Relaxed point defects in Li2Sn3O7 (P-1)

Each is one defect in a periodic cell, named by the atoms that it adds and removes. Nearby atoms may have rearranged, and its site needn't be the most stable one. Unless it was free, the lattice is the bulk crystal's, which may come from another functional.

One interstitial H atom (HLi16O56Sn24, charge +1), relaxed in r2SCAN+rVV10:
97
Lattice="3.1665 -8.5533 -4.9151 9.3864 1.3025 4.5855 -1.9599 -4.3181 9.5733" pbc="T T T"
Li 2.952 -6.91 -2.571
Li 4.631 -8.92 -2.485
O 6.196 -7.679 -1.367
O 3.51 -5.468 -1.348
O 3.1 -8.504 -1.119
O 1.157 -3.324 -1.077
Sn 7.101 -6.188 -0.351
Sn 4.785 -4.208 -0.383
Sn 1.819 -5.136 -0.291
Li 12.489 -7.279 -0.241
Sn 6.633 -9.21 -0.058
Li 4.216 -7.185 -0.107
Sn 3.69 -10.142 0.047
Sn 2.409 -2.082 0.058
O 8.372 -4.916 0.742
O 10.6 -6.775 0.85
O 5.399 -5.838 0.764
O 3.083 -3.881 0.847
O 1.845 -9.93 0.912
O 7.844 -7.79 0.866
O 5.945 -2.869 0.883
O 4.96 -8.866 1.014
O 2.289 -6.672 0.995
O 3.597 -0.643 0.999
O 0.73 -1.717 1.111
Li 8.955 -6.537 2.109
Li 3.873 -5.451 2.147
Li 5.773 -7.253 2.248
Li 0.648 -6.381 2.258
Li 4.656 0.61 2.297
O 3.546 -10.193 3.445
O 9.98 -5.254 3.373
O 9.475 -8.151 3.494
O 7.195 -6.321 3.469
O 4.569 -4.087 3.451
O 7.668 -3.047 3.503
O 6.499 -9.11 3.575
O 1.162 -8.046 3.626
O 4.196 -7.09 3.65
O 1.7 -5.162 3.55
O 8.236 -0.027 3.603
O 2.208 -1.908 3.712
O 5.211 -0.959 3.673
Sn 1.728 -9.918 4.41
Sn 8.152 -4.819 4.446
Sn 5.834 -2.808 4.418
Sn 10.769 -6.856 4.549
Sn 2.871 -3.727 4.463
Sn 4.703 -8.844 4.575
Sn 7.761 -7.853 4.68
Sn 2.434 -6.779 4.721
Li 5.241 -5.73 4.707
Sn -0.142 -4.722 4.654
Sn 8.837 -1.684 4.724
Sn 6.519 0.314 4.706
O 2.363 -11.56 5.546
O 5.325 -10.63 5.473
O 8.388 -9.65 5.499
O 6.459 -4.421 5.546
O 9.458 -3.541 5.479
O 2.94 -8.573 5.595
O 8.941 -6.44 5.602
O 4.112 -2.49 5.636
O 7.008 -1.454 5.642
O 1.152 -3.455 5.687
O 5.987 -7.635 5.788
O 0.583 -6.374 5.763
O 3.322 -5.291 5.773
H 6.069 -7.834 6.743
Li 4.308 -4.064 6.967
Li 1.658 -5.16 7.072
Li 6.653 -4.524 7.421
O 9.839 -9.882 8.078
O 8.393 -4.838 8.091
O 6.97 -10.938 8.196
O 5.644 -2.767 8.247
O 4.672 -8.721 8.284
O 7.471 -7.777 8.284
O 0.039 -4.878 8.303
O 2.795 -3.793 8.335
O 8.751 -1.665 8.294
O 2.217 -6.666 8.461
O 5.209 -5.662 8.501
Sn 8.176 -9.534 9.175
Sn 6.92 -1.451 9.178
Sn 8.756 -6.452 9.296
Sn 0.884 -3.384 9.349
Sn 3.972 -2.38 9.349
Sn 5.826 -7.363 9.552
Sn 3.479 -5.408 9.573
Li 6.185 -4.456 9.857
O 9.431 -8.219 10.202
O 7.523 -3.094 10.34
O 7.143 -6.107 10.473
O 4.375 -3.924 10.636
Li 7.987 -4.769 11.803
Li 6.168 -2.728 11.807

One interstitial H atom (HLi16O56Sn24, charge -1), loosely relaxed in r2SCAN+rVV10:
97
Lattice="3.1665 -8.5533 -4.9151 9.3864 1.3025 4.5855 -1.9599 -4.3181 9.5733" pbc="T T T"
Li 2.813 -7.049 -2.618
Li 4.798 -8.803 -2.523
O 6.26 -7.675 -1.409
O 3.367 -5.539 -1.432
O 3.045 -8.496 -1.169
O 1.079 -3.355 -1.01
Sn 4.739 -4.235 -0.771
Sn 7.068 -6.1 -0.383
Sn 1.787 -5.154 -0.214
Sn 9.687 -8.14 -0.053
Li 4.056 -7.119 -0.073
Sn 3.686 -10.116 -0.024
Sn 6.627 -9.13 -0.024
Sn 2.396 -2.096 -0.004
O 5.335 -5.788 0.643
O 3.111 -3.877 0.73
O 8.267 -4.754 0.817
O 5.659 -3.086 0.755
O 1.847 -9.935 0.877
O 7.803 -7.661 0.901
O 4.891 -8.784 0.955
O 2.255 -6.742 0.973
O 10.512 -6.61 0.972
O 3.565 -0.692 0.991
O 0.79 -1.69 1.157
Li 4.682 -4.349 1.877
H 7.093 -1.606 2.026
Li 5.304 -7.234 2.121
Li 8.732 -6.291 2.18
Li 0.789 -6.381 2.315
O 3.561 -10.17 3.497
O 6.479 -9.17 3.533
O 9.418 -8.169 3.49
O 9.872 -5.206 3.471
O 1.227 -8.035 3.601
O 7.199 -6.214 3.556
O 1.782 -5.075 3.594
O 4.673 -3.923 3.626
O 4.195 -7.15 3.662
O 8.208 0.007 3.747
O 7.665 -3.06 3.765
O 2.263 -1.899 3.757
O 5.282 -0.919 3.849
Sn 1.745 -9.908 4.44
Sn 10.7 -6.879 4.518
Li 5.364 -5.793 4.576
Sn -0.075 -4.696 4.636
Sn 2.94 -3.692 4.624
Sn 4.744 -8.838 4.703
Sn 7.683 -7.876 4.681
Sn 2.5 -6.746 4.698
Sn 8.13 -4.835 4.745
Sn 5.86 -2.723 4.768
Sn 8.853 -1.648 4.874
O 5.344 -10.675 5.477
O 8.371 -9.705 5.463
O 2.383 -11.571 5.561
O 2.921 -8.551 5.646
O 9.493 -3.52 5.644
O 5.986 -7.614 5.73
O 8.936 -6.527 5.675
O 0.699 -6.337 5.725
O 6.408 -4.435 5.735
O 1.159 -3.403 5.721
O 3.426 -5.305 5.822
O 4.072 -2.355 5.791
O 7.054 -1.348 5.851
Li 5.905 -12.129 6.932
Li 1.725 -5.138 7.055
Li 5.057 -4.679 7.061
Li 5.805 -7.451 7.547
O 4.572 -8.892 7.989
O 9.825 -9.891 8.126
O 8.435 -4.794 8.089
O 5.681 -2.81 8.234
O 6.988 -10.866 8.264
O 2.163 -6.629 8.328
O -0.043 -4.851 8.311
O 2.74 -3.866 8.336
O 8.774 -1.642 8.273
O 7.508 -7.718 8.365
O 5.228 -5.912 8.701
Sn 8.149 -9.418 9.209
Sn 8.818 -6.424 9.231
Li 6.576 -4.465 9.166
Sn 3.966 -2.429 9.225
Sn 6.918 -1.466 9.172
Sn 0.902 -3.385 9.341
Li -1.908 -4.304 9.487
Sn 3.456 -5.469 9.602
O 9.478 -8.171 10.215
O 7.57 -3.074 10.309
Sn 5.801 -7.087 10.508
O 7.427 -5.93 10.55
O 4.287 -3.903 10.607
Li 5.871 -2.69 11.732
Li 7.893 -4.522 11.771
